Relaxed structures from a DFT study of the bcc Mo(110) / 29 O atoms per nm² / hcp Ru(0001) junction

They can include metastable forms and reference structures, such as a clean host or a free molecule. Learned potentials proposed many of the starting structures, and made any amorphous part.

The stack (Mo82O28Ru76), relaxed in r2SCAN under constraints:
186
Lattice="8.1495 0 0 1.4341 11.8579 0 0 0 39" pbc="T T F"
Mo 1.506 0.423 6.5
Mo 4.519 1.27 6.5
Mo 7.532 2.117 6.5
Mo 2.396 2.964 6.5
Mo 5.409 3.811 6.5
Mo 8.422 4.658 6.5
Mo 3.285 5.505 6.5
Mo 6.298 6.352 6.5
Mo 1.162 7.199 6.5
Mo 4.175 8.046 6.5
Mo 7.188 8.893 6.5
Mo 2.051 9.74 6.5
Mo 5.064 10.587 6.5
Mo 8.077 11.434 6.5
Mo 0 0 8.745
Mo 3.013 0.847 8.745
Mo 6.026 1.694 8.745
Mo 0.889 2.541 8.745
Mo 3.902 3.388 8.745
Mo 6.915 4.235 8.745
Mo 1.779 5.082 8.745
Mo 4.792 5.929 8.745
Mo 7.805 6.776 8.745
Mo 2.668 7.623 8.745
Mo 5.681 8.47 8.745
Mo 8.694 9.317 8.745
Mo 3.558 10.164 8.745
Mo 6.571 11.011 8.745
Mo 1.495 0.452 11.01
Mo 4.528 1.247 10.993
Mo 7.542 2.111 10.989
Mo 2.416 2.956 10.996
Mo 5.428 3.806 10.978
Mo 8.461 4.658 11.008
Mo 3.308 5.502 10.993
Mo 6.296 6.347 10.999
Mo 1.169 7.186 10.983
Mo 4.156 8.036 10.995
Mo 7.164 8.889 10.999
Mo 2.035 9.731 10.985
Mo 5.044 10.61 10.972
Mo 8.074 11.439 10.988
Mo 3.924 3.332 13.145
Mo 6.89 4.167 13.221
Mo 5.657 8.523 13.171
Mo 8.706 9.267 13.207
Mo 3.545 10.224 13.172
Mo 3.026 0.819 13.326
Mo 6.026 1.677 13.275
Mo 0.885 2.575 13.318
Mo 1.799 5.125 13.252
Mo 4.86 5.876 13.267
Mo 7.832 6.673 13.275
Mo 2.647 7.63 13.261
Mo 6.603 10.985 13.265
Mo 1.454 11.84 13.308
O 6.138 7.091 14.465
O 3.576 4.731 14.634
O 3.882 8.775 14.594
Mo 4.533 1.344 15.404
Mo 7.495 2.205 15.45
Mo 2.475 3.076 15.441
Mo 5.406 4.029 15.44
Mo 7.347 8.538 15.365
Mo 1.964 9.357 15.395
Mo 8.074 11.284 15.435
Mo 1.499 0.343 15.518
Mo 5.207 10.376 15.493
Mo 8.301 5.144 15.56
O 1.133 1.999 16.443
O 2.181 7.574 16.413
O 3.371 10.591 16.414
O 7.077 3.899 16.483
O 1.804 4.705 16.543
O 8.508 9.664 16.54
O 6.347 11.602 16.529
O 5.13 5.816 16.553
O 7.699 6.797 16.687
O 5.696 8.768 16.653
Mo 1.474 6.351 17.502
Mo 5.754 7.109 17.584
O 2.857 5.621 18.926
O 8.414 5.582 19.028
O 4.403 7.844 18.954
O 1.535 7.855 19.025
O 0.177 0.795 19.122
O 2.91 0.797 19.107
O 5.628 0.798 19.128
O 1.562 3.189 19.123
O 4.283 3.185 19.073
O 7.001 3.186 19.129
O 5.69 5.622 19.083
O 6.998 7.845 19.056
O 2.957 10.251 19.126
O 5.684 10.294 19.107
O 8.395 10.295 19.132
Mo 4.272 4.762 20.299
Mo 2.96 7.133 20.335
Mo 1.584 9.49 20.348
Mo 4.344 9.497 20.334
Mo 5.685 11.848 20.35
Mo 2.925 2.378 20.351
Mo 5.631 2.382 20.353
Mo 8.357 2.376 20.368
Mo 1.591 4.75 20.369
Mo 7.024 4.755 20.358
Mo 8.363 7.131 20.415
Ru 7.031 9.498 20.36
Mo 2.979 11.849 20.356
Mo 8.42 11.848 20.369
Mo 5.676 7.137 20.491
Ru 0.191 0.805 22.542
Ru 2.906 0.803 22.536
Ru 5.618 0.804 22.537
Ru 1.566 3.184 22.532
Ru 4.278 3.197 22.514
Ru 6.995 3.186 22.527
Ru 5.644 5.531 22.533
Ru 8.374 5.546 22.541
Ru 2.942 5.555 22.518
Ru 1.599 7.91 22.539
Ru 2.967 10.282 22.519
Ru 5.684 10.284 22.513
Ru 8.392 10.281 22.517
Ru 4.296 7.922 22.556
Ru 7.036 7.94 22.55
Ru 1.544 0.013 24.701
Ru 4.258 0.005 24.699
Ru 6.978 0.006 24.699
Ru 2.922 2.388 24.703
Ru 5.632 2.387 24.707
Ru 8.35 2.385 24.707
Ru 1.579 4.761 24.717
Ru 4.287 4.761 24.714
Ru 7.009 4.76 24.716
Ru 2.947 7.124 24.726
Ru 5.67 7.128 24.714
Ru 8.376 7.127 24.718
Ru 1.6 9.506 24.702
Ru 4.329 9.509 24.702
Ru 7.037 9.505 24.749
Ru 0.187 0.806 26.811
Ru 2.904 0.807 26.81
Ru 5.62 0.811 26.813
Ru 1.561 3.178 26.812
Ru 4.278 3.179 26.812
Ru 6.993 3.177 26.812
Ru 5.651 5.549 26.819
Ru 2.935 5.551 26.823
Ru 8.365 5.55 26.823
Ru 1.593 7.924 26.821
Ru 4.304 7.924 26.821
Ru 7.024 7.922 26.823
Ru 2.964 10.297 26.808
Ru 5.679 10.296 26.819
Ru 8.4 10.297 26.817
Ru 1.543 0.016 28.93
Ru 4.259 0.016 28.93
Ru 6.976 0.016 28.93
Ru 2.916 2.388 28.93
Ru 5.633 2.388 28.93
Ru 8.349 2.388 28.93
Ru 1.573 4.759 28.93
Ru 4.29 4.759 28.93
Ru 7.006 4.759 28.93
Ru 2.947 7.131 28.93
Ru 5.663 7.131 28.93
Ru 8.38 7.131 28.93
Ru 1.604 9.502 28.93
Ru 4.32 9.502 28.93
Ru 7.037 9.502 28.93
Ru 0.187 0.809 31.051
Ru 2.904 0.809 31.051
Ru 5.62 0.809 31.051
Ru 1.561 3.181 31.051
Ru 4.277 3.181 31.051
Ru 6.994 3.181 31.051
Ru 2.934 5.553 31.051
Ru 5.651 5.553 31.051
Ru 8.367 5.553 31.051
Ru 1.591 7.924 31.051
Ru 4.308 7.924 31.051
Ru 7.024 7.924 31.051
Ru 2.965 10.296 31.051
Ru 5.681 10.296 31.051
Ru 8.398 10.296 31.051

The stack (Mo84O28Ru76), relaxed in r2SCAN under constraints:
188
Lattice="8.1495 0 0 1.4341 11.8579 0 0 0 39" pbc="T T F"
Mo 1.506 0.423 6.5
Mo 4.519 1.27 6.5
Mo 7.532 2.117 6.5
Mo 2.396 2.964 6.5
Mo 5.409 3.811 6.5
Mo 8.422 4.658 6.5
Mo 3.285 5.505 6.5
Mo 6.298 6.352 6.5
Mo 1.162 7.199 6.5
Mo 4.175 8.046 6.5
Mo 7.188 8.893 6.5
Mo 2.051 9.74 6.5
Mo 5.064 10.587 6.5
Mo 8.077 11.434 6.5
Mo 0 0 8.745
Mo 3.013 0.847 8.745
Mo 6.026 1.694 8.745
Mo 0.889 2.541 8.745
Mo 3.902 3.388 8.745
Mo 6.915 4.235 8.745
Mo 1.779 5.082 8.745
Mo 4.792 5.929 8.745
Mo 7.805 6.776 8.745
Mo 2.668 7.623 8.745
Mo 5.681 8.47 8.745
Mo 8.694 9.317 8.745
Mo 3.558 10.164 8.745
Mo 6.571 11.011 8.745
Mo 1.492 0.449 10.993
Mo 4.515 1.251 10.963
Mo 7.535 2.106 11.01
Mo 2.403 2.936 10.973
Mo 5.434 3.802 10.991
Mo 8.454 4.658 11.017
Mo 3.32 5.498 10.991
Mo 6.299 6.349 11.01
Mo 1.165 7.207 11.002
Mo 4.148 8.05 11.004
Mo 7.161 8.887 11.003
Mo 2.023 9.742 10.982
Mo 5.041 10.604 10.965
Mo 8.065 11.453 10.984
Mo 1.852 5.047 13.11
Mo 3.953 3.299 13.16
Mo 5.625 8.513 13.184
Mo 8.641 9.345 13.237
Mo 3.514 10.252 13.174
Mo 2.994 0.828 13.253
Mo 6.053 1.675 13.303
Mo 0.919 2.542 13.347
Mo 6.936 4.179 13.261
Mo 4.896 5.889 13.277
Mo 7.789 6.758 13.346
Mo 2.541 7.668 13.289
Mo 6.555 11.021 13.256
Mo 9.578 11.847 13.296
O 1.356 6.412 14.499
O 6.083 7.096 14.538
O 3.676 4.715 14.632
O 3.927 8.853 14.578
Mo 7.323 8.521 15.432
Mo 1.954 9.395 15.388
Mo 1.423 0.244 15.546
Mo 4.411 1.293 15.486
Mo 7.436 2.125 15.489
Mo 2.417 3.183 15.479
Mo 5.382 3.94 15.48
Mo 8.419 4.931 15.466
Mo 5.195 10.342 15.505
Mo 8.027 11.265 15.582
O 2.655 1.566 16.541
O 2.005 4.854 16.557
O 2.672 7.751 16.599
O 8.533 9.593 16.628
O 7.745 6.491 16.666
O 5.65 8.689 16.677
O 3.481 10.332 16.657
O 7.867 0.587 16.807
O 6.243 11.572 16.752
O 4.97 5.362 16.899
O 6.467 3.132 17.04
Mo 6.855 5.131 17.555
Mo 6.016 1.16 17.666
Mo 3.209 6.113 17.657
Mo 4.072 8.436 17.69
O 8.367 4.529 19.026
O 4.552 1.975 19.085
O 3.146 4.538 19.086
O 1.759 6.801 19.124
O 4.533 6.879 19.077
O 7.133 2.005 19.197
O 1.708 2.053 19.197
O 5.839 4.471 19.223
O 3.085 9.122 19.247
O 4.502 11.503 19.25
O 7.298 11.546 19.176
O 5.796 9.119 19.265
O 1.768 11.473 19.306
Mo 3.091 1.263 20.427
Mo 4.443 3.621 20.422
Mo 1.714 3.669 20.364
Mo 8.47 6.041 20.422
Mo 0.386 1.253 20.49
Mo 7.18 3.635 20.499
Mo 3.105 6.02 20.548
Mo 5.867 6.043 20.522
Mo 1.678 8.352 20.524
Mo 3.151 10.745 20.53
Mo 5.869 10.722 20.49
Mo 8.583 10.694 20.538
Mo 5.801 1.244 20.584
Mo 4.497 8.376 20.639
Ru 7.196 8.377 20.611
Ru 1.731 2.078 22.601
Ru 4.427 2.071 22.647
Ru 3.086 4.417 22.609
Ru 5.801 4.429 22.63
Ru 8.537 4.444 22.616
Ru 4.511 11.562 22.641
Ru 7.163 2.062 22.668
Ru 1.73 6.794 22.663
Ru 4.472 6.781 22.694
Ru 7.186 6.795 22.66
Ru 3.104 9.168 22.691
Ru 5.855 9.178 22.705
Ru 8.551 9.164 22.699
Ru 1.781 11.548 22.66
Ru 7.224 11.531 22.692
Ru 0.367 1.271 24.837
Ru 3.075 1.271 24.835
Ru 1.731 3.638 24.828
Ru 4.447 3.636 24.839
Ru 7.168 3.639 24.833
Ru 8.532 6.003 24.835
Ru 1.758 8.374 24.838
Ru 4.477 8.376 24.834
Ru 3.143 10.759 24.841
Ru 5.848 10.753 24.835
Ru 5.792 1.272 24.85
Ru 3.1 5.995 24.852
Ru 5.832 6.003 24.852
Ru 7.193 8.368 24.89
Ru 8.575 10.747 24.851
Ru 1.72 2.062 26.943
Ru 4.433 2.059 26.948
Ru 7.154 2.059 26.947
Ru 3.09 4.425 26.945
Ru 5.807 4.427 26.949
Ru 8.526 4.428 26.946
Ru 3.121 9.173 26.949
Ru 1.779 11.548 26.946
Ru 4.496 11.546 26.947
Ru 1.75 6.799 26.959
Ru 4.461 6.799 26.954
Ru 7.18 6.795 26.956
Ru 5.836 9.174 26.958
Ru 8.557 9.173 26.954
Ru 7.212 11.548 26.95
Ru 0.358 1.265 29.062
Ru 3.074 1.265 29.062
Ru 5.791 1.265 29.062
Ru 1.731 3.636 29.062
Ru 4.448 3.636 29.062
Ru 7.164 3.636 29.062
Ru 3.105 6.008 29.062
Ru 5.821 6.008 29.062
Ru 8.538 6.008 29.062
Ru 1.762 8.379 29.062
Ru 4.478 8.379 29.062
Ru 7.195 8.379 29.062
Ru 3.135 10.751 29.062
Ru 5.852 10.751 29.062
Ru 8.568 10.751 29.062
Ru 1.719 2.058 31.184
Ru 4.435 2.058 31.184
Ru 7.152 2.058 31.184
Ru 3.092 4.43 31.184
Ru 5.809 4.43 31.184
Ru 8.525 4.43 31.184
Ru 1.749 6.801 31.184
Ru 4.466 6.801 31.184
Ru 7.182 6.801 31.184
Ru 3.123 9.173 31.184
Ru 5.839 9.173 31.184
Ru 8.556 9.173 31.184
Ru 1.779 11.544 31.184
Ru 4.496 11.544 31.184
Ru 7.212 11.544 31.184

The stack (Mo83O28Ru76), relaxed in r2SCAN under constraints:
187
Lattice="8.1495 0 0 1.4341 11.8579 0 0 0 39" pbc="T T F"
Mo 1.506 0.423 6.5
Mo 4.519 1.27 6.5
Mo 7.532 2.117 6.5
Mo 2.396 2.964 6.5
Mo 5.409 3.811 6.5
Mo 8.422 4.658 6.5
Mo 3.285 5.505 6.5
Mo 6.298 6.352 6.5
Mo 1.162 7.199 6.5
Mo 4.175 8.046 6.5
Mo 7.188 8.893 6.5
Mo 2.051 9.74 6.5
Mo 5.064 10.587 6.5
Mo 8.077 11.434 6.5
Mo 0 0 8.745
Mo 3.013 0.847 8.745
Mo 6.026 1.694 8.745
Mo 0.889 2.541 8.745
Mo 3.902 3.388 8.745
Mo 6.915 4.235 8.745
Mo 1.779 5.082 8.745
Mo 4.792 5.929 8.745
Mo 7.805 6.776 8.745
Mo 2.668 7.623 8.745
Mo 5.681 8.47 8.745
Mo 8.694 9.317 8.745
Mo 3.558 10.164 8.745
Mo 6.571 11.011 8.745
Mo 1.494 0.443 10.993
Mo 4.515 1.271 10.986
Mo 7.536 2.107 11.007
Mo 2.413 2.927 10.978
Mo 5.425 3.79 10.986
Mo 8.442 4.654 11.001
Mo 3.315 5.496 10.984
Mo 6.29 6.345 11.012
Mo 1.162 7.21 10.998
Mo 4.152 8.061 10.989
Mo 7.172 8.883 11.002
Mo 2.03 9.734 10.99
Mo 5.049 10.605 10.963
Mo 8.067 11.444 10.982
Mo 1.859 5.02 13.069
Mo 3.001 0.825 13.246
Mo 4.884 5.876 13.223
Mo 5.631 8.527 13.181
Mo 3.524 10.239 13.179
Mo 6.046 1.659 13.27
Mo 0.916 2.527 13.326
Mo 3.93 3.394 13.281
Mo 6.94 4.179 13.258
Mo 7.807 6.767 13.324
Mo 2.599 7.606 13.305
Mo 8.66 9.331 13.259
Mo 6.563 11.005 13.256
Mo 9.579 11.833 13.29
O 1.363 6.394 14.469
O 6.078 7.073 14.497
O 3.949 8.821 14.564
Mo 5.487 3.868 15.401
Mo 8.434 4.894 15.394
Mo 7.319 8.502 15.416
Mo 2.006 9.341 15.417
Mo 1.451 0.212 15.515
Mo 4.444 1.248 15.459
Mo 7.428 2.113 15.467
Mo 2.415 3.118 15.474
Mo 5.189 10.321 15.509
Mo 8.05 11.237 15.59
O 2.149 4.806 16.385
O 2.704 1.497 16.503
O 7.784 6.408 16.574
O 2.841 7.689 16.634
O 8.553 9.551 16.619
O 3.462 10.413 16.594
O 5.612 8.686 16.662
O 6.251 11.534 16.738
O 7.886 0.583 16.796
O 4.988 5.296 16.837
O 6.52 3.068 17.083
Mo 6.89 5.076 17.519
Mo 3.296 6.087 17.602
Mo 6.033 1.094 17.66
Mo 4.288 8.303 17.974
O 8.41 4.388 19.019
O 4.558 1.88 19.066
O 3.153 4.471 19.086
O 7.13 6.631 19.104
O 1.826 6.688 19.114
O 4.482 6.737 19.136
O 2.988 9.049 19.121
O 7.294 11.437 19.142
O 1.727 1.929 19.17
O 7.15 1.891 19.199
O 5.845 4.393 19.21
O 4.515 11.37 19.229
O 5.711 8.989 19.271
O 1.779 11.351 19.29
Mo 1.739 3.557 20.336
Mo 3.107 1.13 20.391
Mo 4.452 3.527 20.398
Mo 8.522 5.914 20.401
Ru 7.159 8.24 20.45
Mo 0.409 1.122 20.467
Mo 7.185 3.53 20.471
Mo 5.816 5.963 20.533
Mo 1.739 8.276 20.459
Mo 5.863 10.529 20.458
Mo 3.171 10.58 20.5
Mo 8.579 10.574 20.505
Mo 5.802 1.12 20.557
Mo 3.121 5.955 20.574
Ru 4.436 1.94 22.61
Ru 7.172 1.931 22.627
Ru 1.747 1.953 22.568
Ru 3.089 4.277 22.585
Ru 5.81 4.295 22.599
Ru 8.545 4.307 22.571
Ru 7.192 6.684 22.612
Ru 3.146 8.991 22.621
Ru 5.823 9.008 22.639
Ru 8.546 9.018 22.613
Ru 1.79 11.411 22.609
Ru 4.519 11.411 22.611
Ru 7.232 11.41 22.648
Ru 1.746 6.674 22.657
Ru 4.473 6.703 22.687
Ru 0.375 1.139 24.791
Ru 3.082 1.143 24.781
Ru 5.799 1.143 24.804
Ru 1.738 3.511 24.788
Ru 4.454 3.51 24.793
Ru 7.177 3.513 24.798
Ru 3.119 5.866 24.803
Ru 5.829 5.873 24.791
Ru 8.535 5.869 24.779
Ru 1.772 8.269 24.779
Ru 4.49 8.261 24.819
Ru 7.19 8.258 24.817
Ru 3.14 10.611 24.77
Ru 5.861 10.602 24.764
Ru 8.583 10.617 24.788
Ru 1.728 1.93 26.895
Ru 4.441 1.93 26.9
Ru 7.162 1.93 26.898
Ru 3.097 4.301 26.9
Ru 5.817 4.304 26.903
Ru 8.534 4.307 26.9
Ru 1.754 6.677 26.895
Ru 4.469 6.671 26.909
Ru 7.191 6.675 26.896
Ru 3.129 9.05 26.902
Ru 5.846 9.049 26.915
Ru 8.565 9.044 26.899
Ru 1.789 11.417 26.894
Ru 4.506 11.42 26.883
Ru 7.218 11.419 26.898
Ru 0.366 1.139 29.012
Ru 3.082 1.139 29.012
Ru 5.799 1.139 29.012
Ru 1.739 3.511 29.012
Ru 4.456 3.511 29.012
Ru 7.172 3.511 29.012
Ru 3.113 5.883 29.012
Ru 5.829 5.883 29.012
Ru 8.546 5.883 29.012
Ru 1.769 8.254 29.012
Ru 4.486 8.254 29.012
Ru 7.202 8.254 29.012
Ru 3.143 10.626 29.012
Ru 5.859 10.626 29.012
Ru 8.576 10.626 29.012
Ru 1.727 1.933 31.133
Ru 4.443 1.933 31.133
Ru 7.16 1.933 31.133
Ru 3.1 4.304 31.133
Ru 5.817 4.304 31.133
Ru 8.533 4.304 31.133
Ru 1.757 6.676 31.133
Ru 4.473 6.676 31.133
Ru 7.19 6.676 31.133
Ru 3.13 9.048 31.133
Ru 5.847 9.048 31.133
Ru 8.563 9.048 31.133
Ru 1.787 11.419 31.133
Ru 4.504 11.419 31.133
Ru 7.22 11.419 31.133

The stack (Mo81O28Ru76), relaxed in r2SCAN under constraints:
185
Lattice="8.1495 0 0 1.4341 11.8579 0 0 0 39" pbc="T T F"
Mo 1.506 0.423 6.5
Mo 4.519 1.27 6.5
Mo 7.532 2.117 6.5
Mo 2.396 2.964 6.5
Mo 5.409 3.811 6.5
Mo 8.422 4.658 6.5
Mo 3.285 5.505 6.5
Mo 6.298 6.352 6.5
Mo 1.162 7.199 6.5
Mo 4.175 8.046 6.5
Mo 7.188 8.893 6.5
Mo 2.051 9.74 6.5
Mo 5.064 10.587 6.5
Mo 8.077 11.434 6.5
Mo 0 0 8.745
Mo 3.013 0.847 8.745
Mo 6.026 1.694 8.745
Mo 0.889 2.541 8.745
Mo 3.902 3.388 8.745
Mo 6.915 4.235 8.745
Mo 1.779 5.082 8.745
Mo 4.792 5.929 8.745
Mo 7.805 6.776 8.745
Mo 2.668 7.623 8.745
Mo 5.681 8.47 8.745
Mo 8.694 9.317 8.745
Mo 3.558 10.164 8.745
Mo 6.571 11.011 8.745
Mo 1.491 0.443 10.98
Mo 4.522 1.268 10.99
Mo 7.534 2.101 11.006
Mo 2.414 2.923 10.976
Mo 5.417 3.798 10.975
Mo 8.444 4.65 10.995
Mo 3.307 5.502 10.982
Mo 6.292 6.353 11.01
Mo 1.165 7.198 10.993
Mo 4.161 8.052 11.003
Mo 7.173 8.886 11.003
Mo 2.037 9.73 10.989
Mo 5.059 10.608 10.975
Mo 8.07 11.445 10.984
Mo 1.822 4.991 13.085
Mo 3.904 3.389 13.239
Mo 6.942 4.185 13.201
Mo 5.605 8.53 13.223
Mo 3.506 10.231 13.157
Mo 6.57 11 13.249
Mo 3.028 0.842 13.288
Mo 6.036 1.691 13.302
Mo 0.886 2.517 13.34
Mo 4.89 5.845 13.257
Mo 7.781 6.786 13.323
Mo 2.612 7.585 13.306
Mo 8.667 9.321 13.251
Mo 9.571 11.834 13.263
O 1.375 6.376 14.442
O 6.063 7.044 14.519
O 3.899 8.769 14.542
Mo 1.488 0.261 15.429
Mo 5.246 4 15.421
Mo 8.406 4.885 15.416
Mo 1.996 9.401 15.435
Mo 4.47 1.289 15.456
Mo 7.477 2.209 15.547
Mo 2.402 3.133 15.516
Mo 5.24 10.265 15.474
Mo 8.083 11.314 15.478
Mo 7.509 8.159 15.699
O 7.02 3.893 16.413
O 2.037 4.822 16.444
O 3.455 10.518 16.445
O 7.947 0.654 16.546
O 2.725 1.519 16.5
O 4.457 5.419 16.488
O 7.946 6.615 16.458
O 5.942 8.867 16.492
O 6.331 11.542 16.534
O 2.633 7.646 16.562
O 8.576 9.611 16.622
Mo 3.106 6.206 17.432
O 4.337 6.896 18.916
O 4.391 2.182 19.039
O 7.093 2.179 19.049
O 3.032 4.647 18.969
O 1.709 6.903 18.997
O 1.649 2.189 19.052
O 5.745 4.571 19.051
O 8.465 4.572 19.051
O 7.139 6.98 19.082
O 3.002 9.261 19.091
O 5.823 9.284 19.108
O 1.686 11.612 19.117
O 4.447 11.647 19.081
O 7.194 11.598 19.116
Mo 0.305 1.39 20.302
Mo 3.02 1.386 20.296
Mo 5.731 1.376 20.297
Mo 1.674 3.769 20.288
Mo 4.387 3.762 20.288
Mo 7.103 3.766 20.286
Mo 5.768 6.146 20.273
Mo 8.448 6.141 20.3
Mo 1.663 8.507 20.327
Mo 4.424 8.509 20.281
Mo 5.786 10.841 20.33
Mo 3.083 10.855 20.33
Mo 3.038 6.139 20.389
Ru 7.153 8.508 20.389
Mo 8.518 10.832 20.354
Ru 1.661 2.192 22.483
Ru 4.376 2.192 22.482
Ru 7.09 2.183 22.475
Ru 3.033 4.55 22.501
Ru 5.744 4.562 22.464
Ru 8.464 4.554 22.472
Ru 1.685 6.94 22.506
Ru 4.415 6.935 22.487
Ru 7.118 6.925 22.475
Ru 3.056 9.281 22.473
Ru 5.778 9.291 22.485
Ru 8.49 9.29 22.501
Ru 1.714 11.67 22.489
Ru 4.436 11.673 22.496
Ru 7.162 11.669 22.498
Ru 8.465 6.135 24.645
Ru 3.073 10.874 24.649
Ru 5.789 10.868 24.64
Ru 0.294 1.395 24.655
Ru 3.014 1.398 24.651
Ru 5.729 1.396 24.659
Ru 1.667 3.764 24.657
Ru 4.389 3.766 24.658
Ru 7.1 3.764 24.655
Ru 3.044 6.134 24.674
Ru 5.762 6.136 24.661
Ru 1.696 8.513 24.666
Ru 4.419 8.506 24.661
Ru 7.133 8.504 24.701
Ru 8.509 10.869 24.662
Ru 1.656 2.185 26.763
Ru 4.37 2.185 26.764
Ru 7.088 2.187 26.761
Ru 3.027 4.555 26.77
Ru 5.746 4.558 26.765
Ru 8.459 4.558 26.762
Ru 1.684 6.926 26.773
Ru 4.4 6.928 26.771
Ru 7.117 6.925 26.772
Ru 3.06 9.302 26.765
Ru 5.773 9.303 26.771
Ru 8.492 9.3 26.774
Ru 1.717 11.673 26.762
Ru 4.433 11.671 26.757
Ru 7.147 11.677 26.766
Ru 0.294 1.393 28.88
Ru 3.011 1.393 28.88
Ru 5.727 1.393 28.88
Ru 1.668 3.765 28.88
Ru 4.384 3.765 28.88
Ru 7.101 3.765 28.88
Ru 3.041 6.137 28.88
Ru 5.758 6.137 28.88
Ru 8.474 6.137 28.88
Ru 1.698 8.508 28.88
Ru 4.414 8.508 28.88
Ru 7.131 8.508 28.88
Ru 3.071 10.88 28.88
Ru 5.788 10.88 28.88
Ru 8.504 10.88 28.88
Ru 1.655 2.187 31.002
Ru 4.372 2.187 31.002
Ru 7.088 2.187 31.002
Ru 3.029 4.558 31.002
Ru 5.745 4.558 31.002
Ru 8.462 4.558 31.002
Ru 1.685 6.93 31.002
Ru 4.402 6.93 31.002
Ru 7.118 6.93 31.002
Ru 3.059 9.302 31.002
Ru 5.775 9.302 31.002
Ru 8.492 9.302 31.002
Ru 1.716 11.673 31.002
Ru 4.432 11.673 31.002
Ru 7.149 11.673 31.002
